Relaxed point defects in Ba2HfTiO6 (Fm-3m)

Each is one defect in a periodic cell, named by the atoms that it adds and removes. Nearby atoms may have rearranged, and its site needn't be the most stable one. Unless it was free, the lattice is the bulk crystal's, which may come from another functional.

O in place of one Hf atom (Ba12Hf5O37Ti6, charge -4), loosely relaxed in r2SCAN:
60
Lattice="8.1643 4.0821 -4.0821 4.0821 -8.1643 -4.0821 -4.0821 -4.0821 -8.1643" pbc="T T T"
Ba 6.231 -6.044 -14.2
Hf 4.079 -8.186 -12.276
O 6.164 -8.171 -12.25
O 4.138 -6.137 -12.268
O 4.23 -2.319 -12.275
O 1.995 -8.105 -12.186
O 8.196 -6.141 -12.193
Ti 4.093 -4.081 -12.246
O 6.158 -4.139 -12.177
Ba 2.193 -1.874 -10.38
Ba 1.967 -10.313 -10.312
Ba 6.041 -1.926 -10.32
O 4.096 -8.168 -10.228
O -0.009 -8.106 -10.198
Ba 6.106 -6.164 -10.224
Ba 2.05 -6.128 -10.205
O 0.059 -4.071 -10.178
O 4.07 -4.119 -10.246
O 8.225 -4.085 -10.119
O 4.111 0.032 -9.979
O 10.747 -4.522 -8.495
O 2.106 -8.191 -8.197
Ti 4.088 -8.213 -8.189
O 4.075 -6.151 -8.208
O 8.181 -6.039 -8.152
O -1.783 -4.092 -8.169
Ti 0.023 -4.081 -8.161
O 2.045 -4.053 -8.168
Hf 4.038 -4.098 -8.166
O 6.112 -4.096 -8.222
Ti 7.988 -4.111 -8.178
O 0.037 -2.085 -8.165
O 7.967 -2.058 -8.192
Ti 4.11 -0.005 -8.19
O 6.105 0.027 -8.155
Hf 0.038 -8.141 -8.129
O 0.085 -6.096 -8.137
O 4.116 -2.001 -8.139
O 9.84 -3.631 -7.812
O 4.221 -8.184 -6.418
O 0.065 -4.095 -6.163
O 7.95 -4.132 -6.151
Ba 6.192 1.977 -6.19
O 4.104 -4.057 -6.085
Ba 2.048 -2.046 -6.133
Ba 6.12 -2.046 -6.116
O 8.213 -0.058 -6.109
O 4.122 0.023 -6.129
Ba 6.027 -6.247 -6.009
Ba 2.221 -6.332 -5.947
O 0.018 -2.029 -4.154
O 2.051 0.023 -4.174
Hf 0.024 -4.132 -4.112
O 2.084 -4.071 -4.073
Ti 4.093 -4.09 -4.058
O 4.074 -2.024 -4.076
Hf 4.093 0.003 -4.078
O 6.192 -0.022 -4.106
O 4.118 -5.881 -4.048
Ba 1.972 -1.952 -1.952

O in place of one Hf atom (Ba12Hf5O37Ti6, charge -6), loosely relaxed in r2SCAN:
60
Lattice="8.1643 4.0821 -4.0821 4.0821 -8.1643 -4.0821 -4.0821 -4.0821 -8.1643" pbc="T T T"
Ba 6.482 -6.565 -14.533
O 4.424 -2.521 -12.782
Ti 4.202 -4.223 -12.424
Hf 4.146 -8.155 -12.296
O 6.207 -8.161 -12.268
O 2.033 -8.113 -12.252
O 6.139 -4.327 -12.285
Hf 8.135 -4.109 -12.212
O 4.053 -6.181 -12.116
O 8.2 -6.108 -11.991
O 3.262 -0.859 -11.407
Ba 5.644 -1.783 -10.581
Ba 2.119 -10.11 -10.251
O 4.084 -4.047 -10.287
O 4.136 -8.21 -10.206
O 0.017 -8.139 -10.246
Ba 2.065 -6.127 -10.232
Ba 6.122 -6.126 -10.198
O 0.058 -4.137 -10.179
O 7.922 -4.055 -10.21
Ba 1.938 -2.131 -10.104
O 4.591 0.354 -9.73
O 9.725 -3.582 -8.48
O 4.027 -6.135 -8.273
O -1.818 -4.043 -8.284
Ti 8.016 -3.923 -8.271
O 7.681 -2.011 -8.347
O 2.079 -8.162 -8.205
O 8.188 -6.051 -8.16
Hf 4.088 -4.028 -8.233
O 4.17 -1.963 -8.155
Ti 4.093 -8.159 -8.141
O 0.02 -6.09 -8.148
O 6.056 -4.223 -8.089
Ti -0.052 -4.109 -8.123
O 2.029 -4.07 -8.115
O -0.007 -2.07 -8.142
Hf 8.12 -0.05 -8.118
Ti 4.256 0.126 -8.022
O 6.164 0.196 -7.684
O 4.106 -8.033 -6.365
Ba 2.112 -6.062 -6.194
O 8.147 -4.007 -6.188
O 8.353 -0.497 -6.162
Ba 6.027 -6.186 -6.058
O -0.049 -4.039 -6.146
O 4.065 -4.027 -6.11
Ba 6.108 -2.061 -6.111
Ba 2.062 -2.015 -6.111
O 3.974 -0.052 -6.063
Ba 6.373 2.412 -5.665
O 6.205 -0.02 -4.169
O 4.18 -5.883 -4.135
O 2.071 -4.092 -4.139
Ti 4.084 -4.106 -4.099
O 4.097 -2.033 -4.085
O 2.029 0.041 -4.071
Hf 4.14 0.064 -4.085
O 0.068 -2.007 -4.049
Ba 2.14 -1.993 -2.121

O in place of one Hf atom (Ba12Hf5O37Ti6, charge -1, atomic moments summing to 0.9 μB), loosely relaxed in r2SCAN:
60
Lattice="8.1643 4.0821 -4.0821 4.0821 -8.1643 -4.0821 -4.0821 -4.0821 -8.1643" pbc="T T T"
Ba 6.205 -6.147 -14.345
Hf 4.084 -8.18 -12.354
O 2.026 -8.123 -12.281
O 4.102 -6.156 -12.25
Ti 4.083 -4.114 -12.275
O 6.151 -8.173 -12.19
O 8.197 -6.156 -12.2
O 6.119 -4.148 -12.236
O 4.081 -2.33 -12.244
Ba 1.901 -10.317 -10.341
Ba 6.114 -6.137 -10.26
Ba 2.127 -2.018 -10.276
Ba 5.984 -1.924 -10.347
O 4.06 -8.194 -10.186
O 0.019 -8.11 -10.211
Ba 2.004 -6.108 -10.247
O 4.099 -4.174 -10.217
O 0.042 -4.052 -10.155
O 8.177 -4.08 -10.125
O 4.047 0.006 -9.977
O 11.801 -4.106 -8.571
Ti 4.033 -8.188 -8.384
O 10.454 -4.085 -8.313
Hf 0.005 -8.158 -8.168
O 8.204 -6.014 -8.161
O -1.833 -4.086 -8.186
Ti -0.039 -4.066 -8.186
O 2.037 -4.088 -8.16
Hf 4.019 -4.09 -8.171
O 6.15 -4.094 -8.155
Ti 7.943 -4.075 -8.213
O 0.032 -2.073 -8.17
O 8.216 -2.124 -8.179
Ti 4.065 -0.004 -8.192
Hf 8.162 -0.005 -8.162
O 2.118 -8.175 -8.125
O 4.069 -6.228 -8.089
O 0.039 -6.092 -8.134
O 4.095 -2.032 -8.146
O 6.098 -0.021 -8.121
O 8.25 -4.086 -6.237
Ba 2.008 -6.066 -6.131
O 0.019 -4.057 -6.132
O 4.082 -4.038 -6.092
Ba 2.056 -2.05 -6.136
Ba 6.074 -2.008 -6.104
O 8.174 -0.086 -6.09
O 4.038 0.017 -6.093
Ba 6.098 1.966 -6.128
Ba 6.017 -6.203 -6.009
O 3.896 -8.169 -5.832
O 4.054 -5.854 -4.073
Ti 4.057 -4.07 -4.086
O 2.062 -4.011 -4.066
O 4.037 -2.014 -4.052
O 6.135 -0.057 -4.079
Hf 4.055 0.01 -4.059
O -0.025 -1.963 -4.01
O 1.916 0.019 -3.979
Ba 1.984 -2.016 -1.96

O in place of one Hf atom (Ba12Hf5O37Ti6, charge -3, atomic moments summing to 0.9 μB), loosely relaxed in r2SCAN:
60
Lattice="8.1643 4.0821 -4.0821 4.0821 -8.1643 -4.0821 -4.0821 -4.0821 -8.1643" pbc="T T T"
Ba 6.211 -6.078 -14.228
Hf 4.078 -8.179 -12.263
O 4.122 -6.138 -12.267
O 6.166 -8.18 -12.222
O 2.005 -8.127 -12.243
O 8.192 -6.148 -12.194
Ti 4.084 -4.086 -12.248
O 6.14 -4.126 -12.198
O 4.161 -2.316 -12.245
Ba 1.937 -10.302 -10.305
Ba 2.12 -1.992 -10.257
Ba 6.016 -1.923 -10.319
O 4.084 -8.179 -10.225
O -0.017 -8.107 -10.212
Ba 6.104 -6.157 -10.23
Ba 2.047 -6.138 -10.221
O 0.062 -4.061 -10.171
O 4.081 -4.124 -10.235
O 8.24 -4.077 -10.12
O 4.082 0.007 -9.969
O 11.074 -4.427 -8.442
O 2.086 -8.186 -8.224
Ti 4.062 -8.196 -8.185
O 4.071 -6.154 -8.199
O 8.242 -6.022 -8.165
O -1.801 -4.091 -8.167
Ti -0.005 -4.081 -8.167
O 2.046 -4.067 -8.165
Hf 4.041 -4.095 -8.167
O 6.139 -4.115 -8.197
Ti 7.982 -4.093 -8.17
O 0.047 -2.083 -8.175
O 8.101 -2.1 -8.179
Ti 4.088 -0.008 -8.192
Hf 0.026 -8.151 -8.143
O 0.068 -6.095 -8.144
O 4.107 -2.017 -8.139
O 6.112 -0.006 -8.141
O 10.027 -3.759 -7.925
O 4.108 -8.176 -6.402
O 0.061 -4.105 -6.159
O 8.099 -4.102 -6.192
Ba 6.179 1.991 -6.17
Ba 2.132 -6.172 -6.074
O 4.097 -4.057 -6.095
Ba 2.051 -2.031 -6.11
Ba 6.105 -2.029 -6.105
O 8.203 -0.057 -6.103
O 4.109 0.021 -6.12
Ba 5.997 -6.256 -5.997
O -0.003 -2.029 -4.15
O 4.072 -5.874 -4.066
Hf 0.017 -4.112 -4.101
Ti 4.07 -4.094 -4.058
O 2.074 -4.044 -4.077
O 4.073 -2.02 -4.068
O 2.03 0.043 -4.13
Hf 4.085 0.001 -4.078
O 6.182 -0.039 -4.092
Ba 1.945 -1.946 -1.965

O in place of one Hf atom (Ba12Hf5O37Ti6, charge -5, atomic moments summing to 0.9 μB), loosely relaxed in r2SCAN:
60
Lattice="8.1643 4.0821 -4.0821 4.0821 -8.1643 -4.0821 -4.0821 -4.0821 -8.1643" pbc="T T T"
Ba 6.24 -6.224 -14.372
O 4.529 -2.533 -12.787
Ti 4.138 -4.187 -12.305
Hf 4.078 -8.159 -12.241
O 1.997 -8.112 -12.23
O 6.154 -8.135 -12.202
O 4.072 -6.149 -12.186
O 6.159 -4.337 -12.223
Hf 8.156 -4.089 -12.202
O 8.243 -6.114 -12.099
O 3.554 -1.265 -11.732
Ba 5.814 -1.823 -10.466
Ba 1.987 -10.234 -10.253
O 4.091 -4.037 -10.289
O 4.078 -8.185 -10.192
O -0.002 -8.103 -10.231
Ba 2.048 -6.112 -10.204
Ba 6.148 -6.115 -10.182
O 0.084 -4.059 -10.178
O 8.108 -4.066 -10.172
Ba 1.958 -1.986 -10.107
O 4.169 0.252 -9.882
O 4.056 -6.122 -8.258
O 7.949 -2.037 -8.31
Ti 4.069 -8.157 -8.152
O 2.086 -8.145 -8.211
O -1.802 -4.037 -8.23
O 2.034 -4.048 -8.164
Hf 4.082 -4.047 -8.2
Ti 8.108 -3.998 -8.199
O 9.869 -3.795 -8.197
O 4.099 -1.966 -8.151
O 0.029 -6.078 -8.14
O 8.177 -6.044 -8.145
Ti -0.016 -4.079 -8.126
O 6.086 -4.114 -8.136
O -0.002 -2.057 -8.131
Hf 8.13 -0.019 -8.143
Ti 4.142 0.091 -8.121
O 6.103 0.073 -8.063
O 4.094 -8.052 -6.367
O 0.024 -4.038 -6.163
O 8.19 -0.35 -6.164
Ba 2.102 -6.155 -6.057
O 4.058 -4.039 -6.102
O 8.094 -4.036 -6.143
Ba 2.053 -2.006 -6.114
Ba 6.102 -2.042 -6.147
O 4.073 0.024 -6.099
Ba 6.01 -6.198 -6.033
Ba 6.361 2.281 -5.835
O 4.106 -5.872 -4.082
Ti 4.079 -4.093 -4.082
O 2.069 -4.041 -4.097
O 0.024 -1.996 -4.06
O 4.115 -2.005 -4.104
O 2.037 0.038 -4.103
O 6.218 0.021 -4.121
Hf 4.141 0.064 -4.095
Ba 2.155 -1.928 -2.126

O in place of one Ti atom (Ba12Hf6O37Ti5, charge -2), loosely relaxed in r2SCAN:
60
Lattice="8.1643 4.0821 -4.0821 4.0821 -8.1643 -4.0821 -4.0821 -4.0821 -8.1643" pbc="T T T"
Hf 8.148 -8.156 -16.305
Ba 6.1 -6.116 -14.271
Hf 4.052 -8.209 -12.341
O 6.155 -8.182 -12.254
Hf 8.065 -4.075 -12.254
O 1.994 -8.19 -12.227
O 8.082 -6.159 -12.226
O 4.071 -6.112 -12.227
Ti 4.066 -4.053 -12.209
O 5.993 -4.071 -12.239
O 4.068 -2.083 -12.182
O 4.203 -8.303 -10.264
O -0.076 -8.15 -10.256
Ba 1.97 -10.209 -10.248
O 4.076 -4.028 -10.247
Ba 2.045 -2.047 -10.194
Ba 6.102 -2.027 -10.206
Ba 2.122 -6.22 -10.088
Ba 6.031 -6.235 -10.092
O 0.077 -4.1 -10.138
O 8.072 -4.088 -10.124
O 4.082 0.027 -10.087
O 3.714 -8.947 -8.728
O 8.229 -6.057 -8.158
O 4.072 -5.966 -8.183
Ti 0.005 -4.075 -8.169
Ti 8.155 -4.145 -8.209
O -0.029 -2.101 -8.222
O 8.17 -2.083 -8.177
Hf 8.183 -0.12 -8.203
O 6.124 0.083 -8.185
O 1.824 -8.117 -8.083
O -0.078 -6.047 -8.15
O -1.997 -4.058 -8.119
Hf 4.084 -4.05 -8.149
O 10.126 -4.052 -8.109
O 1.985 -4.024 -8.136
O 6.182 -4.035 -8.131
O 4.113 -1.914 -8.144
Ti 4.069 0.032 -8.144
Ba 5.988 -6.273 -6.25
Ba 2.153 -6.223 -6.234
O 0.015 -4.067 -6.172
O 8.139 -4.085 -6.179
O 4.167 0.02 -6.173
Ba 6.171 2.13 -6.183
O 4.093 -4.035 -6.05
Ba 2.098 -2.002 -6.12
Ba 6.136 -2.029 -6.114
O 8.177 0.056 -6.13
O 4.057 -8.205 -5.971
O 0.177 -1.97 -4.179
Ti 4.076 -4.072 -4.086
O 2.08 -4.039 -4.103
O 4.171 -2.105 -4.07
O 2.23 -0.008 -4.09
Hf 4.141 -0.026 -4.071
O 6.247 0.006 -4.093
O 4.056 -6.048 -4.042
Ba 2.001 -1.922 -2.089

O in place of one Ti atom (Ba12Hf6O37Ti5, charge -4), loosely relaxed in r2SCAN:
60
Lattice="8.1643 4.0821 -4.0821 4.0821 -8.1643 -4.0821 -4.0821 -4.0821 -8.1643" pbc="T T T"
Ba 6.106 -6.096 -14.29
O 1.967 -8.123 -12.297
Hf 4.045 -8.149 -12.305
O 6.143 -8.136 -12.33
O 4.065 -6.039 -12.301
Hf 0.002 -12.194 -12.218
O 8.103 -6.151 -12.235
Ti 4.07 -4.05 -12.234
Hf 8.109 -4.077 -12.231
O 5.999 -4.03 -12.246
O 4.074 -2.052 -12.166
O 4.074 -8.186 -10.386
Ba 2.044 -10.055 -10.254
O -0.09 -8.131 -10.264
O 4.05 -4.035 -10.262
Ba 2.036 -2.009 -10.211
Ba 6.123 -2.009 -10.199
Ba 5.991 -6.25 -10.081
Ba 2.136 -6.244 -10.077
O 0.08 -4.095 -10.143
O 8.091 -4.064 -10.147
O 4.094 0.062 -10.113
O -0.037 -2.075 -8.281
O 1.846 -8.089 -8.181
O 4.047 -5.935 -8.169
Ti 8.141 -4.061 -8.172
Hf 4.068 -4.019 -8.16
O 6.15 -4.011 -8.177
O 8.136 -2.068 -8.188
O 4.036 -1.92 -8.197
O 6.035 -0.103 -8.175
Ti 4.127 0.049 -8.174
O -0.056 -6.023 -8.123
O 8.236 -6.015 -8.145
O -1.982 -4.046 -8.119
Ti 0.012 -4.046 -8.147
O 1.971 -3.993 -8.138
O 10.148 -4.006 -8.111
Ba 2.153 -6.234 -6.247
Ba 5.988 -6.212 -6.244
O -0.003 -4.019 -6.179
O 8.116 -4.029 -6.247
Ba 2.04 -1.884 -6.223
O 4.121 0.023 -6.18
O 4.079 -3.984 -6.085
Ba 6.12 -2.011 -6.119
O 8.179 0.039 -6.111
Ba 6.126 2.18 -6.084
O 4.078 -8.187 -5.966
O 4.156 -6.05 -4.064
O 2.147 -4.305 -4.149
Hf 0.029 -4.081 -4.104
Ti 4.023 -4.055 -4.102
O 0.805 -2.189 -4.087
O -0.637 -2.112 -4.09
O 4.066 -2.077 -4.083
Hf 4.119 -0.005 -4.063
O 2.225 0.149 -4.072
O 6.225 0.055 -4.129
Ba 2.047 -1.9 -1.951

O in place of one Ti atom (Ba12Hf6O37Ti5, charge -6), loosely relaxed in r2SCAN:
60
Lattice="8.1643 4.0821 -4.0821 4.0821 -8.1643 -4.0821 -4.0821 -4.0821 -8.1643" pbc="T T T"
Ba 6.158 -5.949 -14.251
Hf 4.116 -8.178 -12.384
O 1.987 -8.194 -12.292
O 6.208 -8.161 -12.337
O 8.145 -6.173 -12.332
O 4.121 -6.069 -12.324
Ti 4.1 -4.06 -12.301
O 6.014 -4.005 -12.345
O 4.023 -2.072 -12.271
Hf 8.134 -4.068 -12.246
O 4.092 -8.188 -10.444
O -0.027 -8.111 -10.329
O 7.925 -4.127 -10.267
O 4.106 -4.031 -10.33
Ba 6.155 -2.059 -10.266
Ba 2.158 -10.113 -10.205
Ba 2.184 -6.265 -10.154
O 0.051 -4.124 -10.223
Ba 2.046 -2.218 -10.174
Ba 6.07 -6.202 -10.124
O 4.337 0.016 -10.136
O 10.176 -4.101 -9.264
O 1.888 -8.169 -8.257
O 4.106 -5.962 -8.274
O 0.009 -2.105 -8.273
Ti 4.105 -0.002 -8.287
O -0.026 -6.068 -8.236
O 8.343 -6.072 -8.206
Ti -0.051 -4.1 -8.229
Ti 8.557 -4.101 -8.207
Hf 12.009 -4.07 -8.192
O 2.002 -4.042 -8.212
Hf 4.145 -4.034 -8.199
O 6.132 -3.993 -8.241
O 8.35 -2.167 -8.242
O 4.047 -1.93 -8.201
O 6.162 -0.137 -8.226
O -1.921 -4.068 -8.129
O 10.2 -4.074 -7.092
Ba 2.208 -6.11 -6.42
Ba 6.267 2.009 -6.44
Ba 6.065 -6.209 -6.291
O 0.071 -4.149 -6.244
O 7.937 -4.093 -6.249
Ba 6.174 -2.086 -6.221
O 4.206 0.032 -6.248
O 8.192 -0.044 -6.153
O 4.11 -4.048 -6.117
Ba 1.959 -1.922 -6.095
O 4.36 -8.13 -5.993
Hf 0.073 -4.153 -4.189
O 2.147 -4.074 -4.162
O 0.041 -2.222 -4.197
O 4.176 -2.089 -4.167
O 2.262 0.025 -4.205
Hf 4.188 -0.004 -4.176
O 4.042 -6.059 -4.056
Ti 4.114 -4.077 -4.108
O 6.268 -0.049 -4.145
Ba 1.93 -1.88 -2.202

O in place of one Ti atom (Ba12Hf6O37Ti5, charge -1, atomic moments summing to 0.9 μB), loosely relaxed in r2SCAN:
60
Lattice="8.1643 4.0821 -4.0821 4.0821 -8.1643 -4.0821 -4.0821 -4.0821 -8.1643" pbc="T T T"
Hf 8.139 -8.158 -16.307
Ba 6.102 -6.117 -14.27
Hf 4.046 -8.203 -12.387
Hf 8.078 -4.076 -12.274
O 2.003 -8.203 -12.174
O 6.114 -8.192 -12.167
O 8.063 -6.169 -12.227
O 4.061 -6.137 -12.186
O 5.997 -4.089 -12.243
Ti 4.075 -4.04 -12.201
O 4.072 -2.091 -12.187
O -0.103 -8.157 -10.267
O 4.081 -4.023 -10.253
Ba 1.942 -10.221 -10.221
Ba 2.05 -2.046 -10.187
Ba 6.102 -2.024 -10.211
Ba 2.079 -6.176 -10.107
Ba 6.058 -6.203 -10.122
O 0.056 -4.082 -10.139
O 8.1 -4.084 -10.141
O 4.046 0.021 -10.08
O 4.069 -8.395 -10.026
O 4.072 -8.651 -8.649
O 1.848 -8.196 -8.195
O -0.072 -6.056 -8.163
O 8.214 -6.06 -8.167
O 4.09 -5.985 -8.216
Ti 8.158 -4.159 -8.241
Ti -0.005 -4.071 -8.152
Hf 4.095 -4.063 -8.156
O -0.023 -2.089 -8.167
O 8.183 -2.077 -8.169
Hf 8.187 -0.137 -8.202
O 6.118 0.076 -8.192
O -2.003 -4.057 -8.115
O 10.118 -4.064 -8.112
O 1.99 -4.035 -8.141
O 6.199 -4.026 -8.145
O 4.104 -1.918 -8.143
Ti 4.075 0.029 -8.133
Ba 5.989 -6.262 -6.254
Ba 2.164 -6.25 -6.267
O 0.012 -4.082 -6.17
O 8.138 -4.088 -6.16
O 4.174 0.016 -6.168
Ba 6.177 2.121 -6.2
O 4.109 -4.049 -6.051
Ba 2.125 -2.058 -6.138
Ba 6.133 -2.029 -6.115
O 8.172 0.06 -6.135
O 4.068 -8.217 -5.983
O -0.002 -1.861 -4.31
Ti 4.075 -4.08 -4.079
O 2.067 -4.009 -4.116
O 4.176 -2.105 -4.072
O 2.223 -0.038 -4.118
Hf 4.154 -0.028 -4.075
O 6.235 0.003 -4.087
O 4.041 -6.054 -4.048
Ba 1.991 -1.947 -2.095

O in place of one Ti atom (Ba12Hf6O37Ti5, charge -3, atomic moments summing to 0.9 μB), loosely relaxed in r2SCAN:
60
Lattice="8.1643 4.0821 -4.0821 4.0821 -8.1643 -4.0821 -4.0821 -4.0821 -8.1643" pbc="T T T"
Ba 6.115 -6.097 -14.287
O 1.961 -8.155 -12.32
Hf 4.049 -8.156 -12.306
O 6.159 -8.141 -12.319
O 4.06 -6.045 -12.317
Hf -0.007 -12.217 -12.231
O 8.104 -6.152 -12.228
Ti 4.073 -4.059 -12.226
O 6.004 -4.06 -12.246
Hf 8.111 -4.077 -12.229
O 4.077 -2.068 -12.166
O 4.066 -8.198 -10.389
Ba 2.01 -10.085 -10.295
O -0.07 -8.132 -10.263
O 4.065 -4.038 -10.259
Ba 2.037 -2.018 -10.208
Ba 6.115 -2.015 -10.209
Ba 5.982 -6.256 -10.097
Ba 2.156 -6.247 -10.086
O 0.071 -4.106 -10.138
O 8.09 -4.075 -10.142
O 4.098 0.063 -10.105
O -0.023 -2.08 -8.285
O 1.866 -8.139 -8.163
O 4.074 -5.942 -8.163
Ti 8.136 -4.097 -8.171
Ti 0.016 -4.037 -8.159
Hf 4.075 -4.018 -8.161
O 6.166 -3.999 -8.163
O 8.171 -2.05 -8.2
O 4.078 -1.901 -8.188
Hf 8.187 -0.066 -8.19
O 6.083 -0.03 -8.187
Ti 4.1 0.063 -8.175
O -0.033 -6.031 -8.11
O 8.186 -6.044 -8.144
O -1.981 -4.047 -8.115
O 1.978 -4.004 -8.145
O 10.138 -4.046 -8.12
O 8.128 -4.028 -6.258
Ba 2.166 -6.239 -6.243
Ba 5.989 -6.238 -6.241
O 0.012 -3.977 -6.161
Ba 2.066 -1.91 -6.213
O 4.133 0.029 -6.17
O 4.063 -3.992 -6.078
Ba 6.115 -2.005 -6.123
O 8.175 0.079 -6.128
Ba 6.098 2.14 -6.061
O 4.081 -8.198 -5.978
O 4.07 -6.041 -4.072
O 2.098 -4.135 -4.121
Ti 4.055 -4.049 -4.109
O 4.121 -2.09 -4.073
O -0.657 -1.966 -4.095
O 0.685 -1.968 -4.084
O 2.203 0.039 -4.079
Hf 4.121 -0.02 -4.06
O 6.223 0.032 -4.099
Ba 2.067 -1.936 -1.955

O in place of one Ti atom (Ba12Hf6O37Ti5, charge -5, atomic moments summing to 0.9 μB), loosely relaxed in r2SCAN:
60
Lattice="8.1643 4.0821 -4.0821 4.0821 -8.1643 -4.0821 -4.0821 -4.0821 -8.1643" pbc="T T T"
Ba 6.165 -5.947 -14.27
Hf 4.11 -8.184 -12.383
O 6.203 -8.169 -12.404
O 1.991 -8.194 -12.295
O 8.141 -6.17 -12.314
O 4.118 -6.071 -12.344
Ti 4.104 -4.065 -12.3
O 6.02 -4.012 -12.348
O 4.038 -2.065 -12.257
Hf 8.134 -4.069 -12.249
O 4.104 -8.177 -10.45
O -0.009 -8.138 -10.319
O 4.112 -4.049 -10.326
Ba 6.144 -2.042 -10.274
Ba 2.173 -10.097 -10.184
O 0.06 -4.116 -10.219
O 7.927 -4.117 -10.248
Ba 2.06 -2.221 -10.183
Ba 2.19 -6.27 -10.139
Ba 6.06 -6.239 -10.133
O 4.321 0.042 -10.144
O 10.139 -4.098 -9.123
O 0.011 -2.111 -8.277
Ti 4.109 0.003 -8.279
O 1.893 -8.16 -8.198
O -0.027 -6.064 -8.234
O 8.311 -6.074 -8.205
O 4.116 -5.959 -8.248
Ti -0.034 -4.098 -8.228
Ti 8.351 -4.104 -8.214
Hf 12.139 -4.06 -8.193
O 2.017 -4.044 -8.211
Hf 4.147 -4.035 -8.201
O 6.177 -4.013 -8.242
O 8.303 -2.167 -8.229
O 4.074 -1.935 -8.224
O 6.154 -0.112 -8.222
O -1.94 -4.063 -8.139
O 10.182 -4.076 -7.227
Ba 2.211 -6.101 -6.395
Ba 6.278 2.019 -6.42
Ba 6.059 -6.224 -6.296
O 0.072 -4.16 -6.251
O 7.932 -4.104 -6.26
O 4.192 0.017 -6.255
Ba 6.17 -2.055 -6.204
O 8.2 -0.03 -6.156
O 4.123 -4.026 -6.122
Ba 1.955 -1.914 -6.098
O 4.341 -8.152 -6.004
Hf 0.073 -4.152 -4.187
O 2.151 -4.083 -4.163
O 0.041 -2.222 -4.198
O 4.178 -2.094 -4.153
O 2.263 0.012 -4.192
Hf 4.185 -0.006 -4.173
O 6.268 -0.031 -4.154
O 4.056 -6.062 -4.088
Ti 4.125 -4.068 -4.117
Ba 1.957 -1.907 -2.22

O in place of one Ti atom (Ba12Hf6O37Ti5, charge +1, atomic moments summing to 0.9 μB), loosely relaxed in r2SCAN:
60
Lattice="8.1643 4.0821 -4.0821 4.0821 -8.1643 -4.0821 -4.0821 -4.0821 -8.1643" pbc="T T T"
Hf 8.127 -8.168 -16.276
Ba 6.102 -6.104 -14.278
Hf 4.054 -8.197 -12.406
Hf 8.096 -4.075 -12.269
O 2.011 -8.2 -12.175
O 6.119 -8.182 -12.167
O 8.085 -6.163 -12.228
O 4.069 -6.125 -12.194
Ti 4.077 -4.051 -12.215
O 6.035 -4.081 -12.243
O 4.069 -2.103 -12.195
O -0.08 -8.152 -10.258
O 4.084 -4.032 -10.266
Ba 1.95 -10.231 -10.235
Ba 2.045 -2.056 -10.195
Ba 6.108 -2.03 -10.222
Ba 2.065 -6.158 -10.141
Ba 6.064 -6.178 -10.149
O 0.032 -4.077 -10.137
O 8.118 -4.09 -10.145
O 4.047 0.021 -10.091
O 4.069 -8.379 -9.972
O 4.075 -8.626 -8.627
O 1.907 -8.205 -8.206
O -0.045 -6.056 -8.159
O 8.198 -6.064 -8.171
O 4.047 -6 -8.198
Ti 8.159 -4.162 -8.244
Ti -0.009 -4.074 -8.155
O 6.183 -4.063 -8.162
Hf 4.108 -4.025 -8.167
O -0.004 -2.091 -8.156
O 8.165 -2.093 -8.174
Hf 8.179 -0.16 -8.196
O 6.114 0.078 -8.181
O -2.019 -4.069 -8.133
O 2.009 -4.056 -8.15
O 10.131 -4.082 -8.141
O 4.106 -1.929 -8.144
Ti 4.077 0.031 -8.133
Ba 2.154 -6.222 -6.238
Ba 5.998 -6.239 -6.22
O -0.006 -4.076 -6.171
O 8.149 -4.094 -6.173
O 4.149 0.016 -6.162
Ba 6.173 2.1 -6.178
O 4.11 -4.044 -6.055
Ba 2.12 -2.073 -6.147
Ba 6.133 -2.033 -6.101
O 8.166 0.05 -6.123
O 4.1 -8.198 -5.998
O 0 -1.81 -4.296
Ti 4.075 -4.079 -4.078
O 2.058 -4.012 -4.116
O 4.15 -2.095 -4.068
O 2.162 -0.04 -4.126
Hf 4.138 -0.023 -4.075
O 6.201 0.002 -4.08
O 4.041 -6.056 -4.043
Ba 2.002 -1.974 -2.076

Ba in place of one O atom (Ba13Hf6O35Ti6, charge +4), loosely relaxed in r2SCAN:
60
Lattice="8.1643 4.0821 -4.0821 4.0821 -8.1643 -4.0821 -4.0821 -4.0821 -8.1643" pbc="T T T"
Ba 6.064 -6.041 -14.235
O 6.181 -8.198 -12.284
Hf 4.117 -8.116 -12.251
O 8.098 -6.155 -12.265
O 6.069 -3.788 -12.281
O 2.018 -8.167 -12.237
O 4.147 -6.044 -12.248
Ti 4.069 -4.023 -12.23
O 3.96 -2.01 -12.238
O -0.019 -8.186 -10.285
O 4.185 -0.024 -10.276
Ba 2.071 -6.157 -10.232
Ba 6.134 -6.155 -10.216
O 4.113 -4.096 -10.226
Ba 2.114 -2.01 -10.206
Ba 2.008 -10.11 -10.112
O 4.1 -8.15 -10.147
O 8.095 -4.102 -10.147
O -0.061 -4.081 -10.047
Ba 6.063 -2.287 -9.771
Ti 4.076 -8.183 -8.195
Hf -0.024 -8.124 -8.151
O 0.162 -6.043 -8.19
Ba -1.98 -4.923 -8.222
Hf 11.812 -3.963 -8.167
Ti 0.434 -3.905 -8.164
O 9.966 -3.95 -8.155
Hf 8.095 -0.066 -8.224
O 6.034 0.017 -8.186
O 2.1 -8.193 -8.13
O 4.056 -6.196 -8.124
O 8.189 -6.085 -8.12
Hf 4.158 -4.156 -8.104
O 6.167 -4.187 -8.073
Ti 8.078 -4.155 -8.106
O 2.155 -3.969 -8.125
O -0.036 -2.109 -8.148
O 8.056 -2.104 -8.139
O 4.103 -2.01 -8.103
Ti 4.084 0.022 -8.134
O -0.158 -4.128 -6.315
Ba 1.986 -6.122 -6.156
Ba 6.122 -6.101 -6.171
O 4.088 0.03 -6.155
Ba 6.109 2.008 -6.176
O 4.187 -8.212 -6.058
O 4.12 -4.125 -6.059
O 8.147 -4.104 -6.146
Ba 2.123 -1.965 -6.107
O 8.141 0.009 -6.122
Ba 6.136 -2 -6.049
O 2.036 -4.202 -4.222
O -0.016 -2.024 -4.159
O 4.2 -6.126 -4.096
Ti 4.19 -4.124 -4.12
O 4.113 -2.101 -4.113
O 2.015 -0.014 -4.068
Hf 4.1 0.007 -4.066
O 6.18 0.008 -4.032
Ba 2.021 -2.347 -2.562
